Relaxed point defects in GaCdNO (Pna21)

Each is one defect in a periodic cell, named by the atoms that it adds and removes. Nearby atoms may have rearranged, and its site needn't be the most stable one. Unless it was free, the lattice is the bulk crystal's, which may come from another functional.

N in place of one O atom (Cd40Ga40N41O39, charge -1), relaxed in r2SCAN+rVV10:
160
Lattice="0 13.7429 0 5.8299 6.8715 -10.701 -11.6598 6.8715 -5.3505" pbc="T T T"
N -5.531 14.449 -14.155
O -2.606 16.526 -14.181
O -5.543 21.282 -14.176
O -2.615 23.388 -14.174
N -2.244 12.71 -13.832
N -5.163 18.221 -13.835
N -2.247 19.587 -13.846
N -5.173 25.066 -13.817
Ga -3.344 11.239 -13.401
Ga -0.424 12.814 -13.404
Ga -6.226 12.875 -13.413
Cd -3.475 14.533 -13.372
Cd -6.267 16.331 -13.357
Cd -0.486 16.38 -13.376
Ga -3.338 18.105 -13.407
Ga -6.251 19.686 -13.401
Ga -0.423 19.69 -13.406
Cd -3.397 21.416 -13.378
Cd -6.316 23.256 -13.367
Cd -0.471 23.259 -13.378
O -3.202 10.963 -11.496
O 2.616 10.973 -11.506
O -6.133 13.074 -11.466
O -0.282 13.079 -11.502
O -3.197 17.842 -11.502
O 2.63 17.851 -11.501
O -6.124 19.96 -11.5
O -0.289 19.956 -11.504
N -0.664 9.267 -11.176
N 2.252 14.778 -11.178
N -0.661 16.149 -11.17
N -3.584 21.649 -11.172
N 2.257 21.648 -11.177
N -6.504 23.012 -11.164
N -3.575 14.777 -11.13
N -6.497 16.161 -11.119
Ga -2.487 9.375 -10.725
Ga 3.355 9.382 -10.734
Cd -5.359 11.107 -10.713
Cd 0.48 11.099 -10.704
Cd -8.272 12.945 -10.708
Cd -2.438 12.943 -10.716
Cd 3.396 12.944 -10.704
Ga -5.41 14.67 -10.719
Ga 0.427 14.672 -10.731
Ga -8.322 16.253 -10.716
Ga -2.486 16.25 -10.722
Ga 3.339 16.255 -10.729
Cd -5.347 17.986 -10.704
Cd 0.485 17.981 -10.705
Cd -8.272 19.813 -10.709
Cd -2.436 19.819 -10.705
Cd 3.426 19.831 -10.673
Ga -5.408 21.546 -10.721
Ga 0.436 21.543 -10.727
Ga -8.327 23.121 -10.725
O 0.307 7.535 -8.826
O -2.617 9.644 -8.824
O -8.452 9.653 -8.831
O 3.203 9.654 -8.838
O -5.542 14.404 -8.809
O 0.289 14.402 -8.831
O -8.47 16.515 -8.812
O -2.617 16.533 -8.821
O 3.194 16.503 -8.828
O -5.537 21.278 -8.82
N 3.583 5.807 -8.477
N -5.163 11.337 -8.501
N 0.672 11.343 -8.503
N -8.077 12.708 -8.499
N -2.249 12.703 -8.505
N 3.584 12.71 -8.5
N -5.157 18.224 -8.494
N 0.663 18.209 -8.5
N -8.075 19.571 -8.513
N -2.241 19.59 -8.501
Ga -3.341 11.234 -8.055
Ga 2.499 11.23 -8.056
Ga -6.254 12.811 -8.052
Ga -0.427 12.809 -8.062
Cd -3.391 14.543 -8.052
Ga -3.336 18.12 -8.05
Ga -0.416 19.69 -8.056
Cd -9.229 21.407 -8.053
Cd -3.391 7.671 -8.024
Cd 2.484 7.669 -8.034
Cd -6.312 9.512 -8.023
Cd -0.464 9.508 -8.029
Ga -9.17 11.238 -8.049
Cd -9.22 14.536 -8.023
Cd 2.437 14.533 -8.03
Cd -6.309 16.388 -8.043
Cd -0.477 16.382 -8.034
Ga -9.172 18.111 -8.041
Ga 2.488 18.097 -8.048
Ga -6.259 19.687 -8.046
O -0.295 6.216 -6.155
O -3.211 10.968 -6.152
O 2.617 10.967 -6.154
O -0.298 13.079 -6.164
O -6.139 6.217 -6.145
O -9.044 10.982 -6.148
O -6.127 13.081 -6.148
O 2.61 17.832 -6.146
O -9.044 17.858 -6.139
O -3.21 17.85 -6.149
N -9.424 7.933 -5.888
N -3.588 7.909 -5.823
N 2.247 7.912 -5.828
N -6.501 9.279 -5.822
N -0.673 9.271 -5.83
N -9.416 14.787 -5.822
N -3.59 14.783 -5.846
N 2.243 14.776 -5.829
N -6.504 16.149 -5.834
N -0.675 16.144 -5.833
Cd 0.468 4.235 -5.362
Ga -5.414 7.804 -5.375
Ga 0.426 7.804 -5.379
Ga -8.332 9.379 -5.38
Ga -2.493 9.38 -5.375
Cd 0.473 11.104 -5.358
Cd -2.448 12.953 -5.366
Ga -11.24 14.677 -5.374
Ga -5.411 14.677 -5.385
Ga 0.417 14.669 -5.394
Ga -8.326 16.263 -5.377
Ga -2.499 16.252 -5.386
Cd -5.367 17.983 -5.356
Cd -8.307 6.119 -5.324
Cd -2.439 6.08 -5.348
Ga -11.242 7.809 -5.322
Cd -11.204 11.075 -5.328
Cd -5.36 11.106 -5.347
Cd -8.28 12.951 -5.348
Cd -11.198 18.005 -5.321
O -5.532 7.535 -3.474
O 0.29 7.54 -3.476
O -2.621 9.647 -3.474
O -5.532 14.408 -3.482
O 0.286 14.397 -3.505
O -2.632 16.517 -3.49
N -5.156 4.473 -3.155
N 0.675 4.48 -3.17
N 0.67 11.343 -3.164
N -2.247 12.706 -3.171
N -2.24 5.836 -3.148
N -5.161 11.343 -3.145
Cd -0.465 2.638 -2.709
Ga -3.334 4.363 -2.705
Ga -0.415 5.942 -2.699
Cd -3.386 7.668 -2.677
Cd -0.468 9.519 -2.668
Ga -3.337 11.242 -2.701
Ga -0.423 12.814 -2.711
Cd -3.377 14.538 -2.672
O -0.285 6.209 -0.799
O -0.289 13.083 -0.83
N -0.674 2.404 -0.545
N -0.666 9.283 -0.47
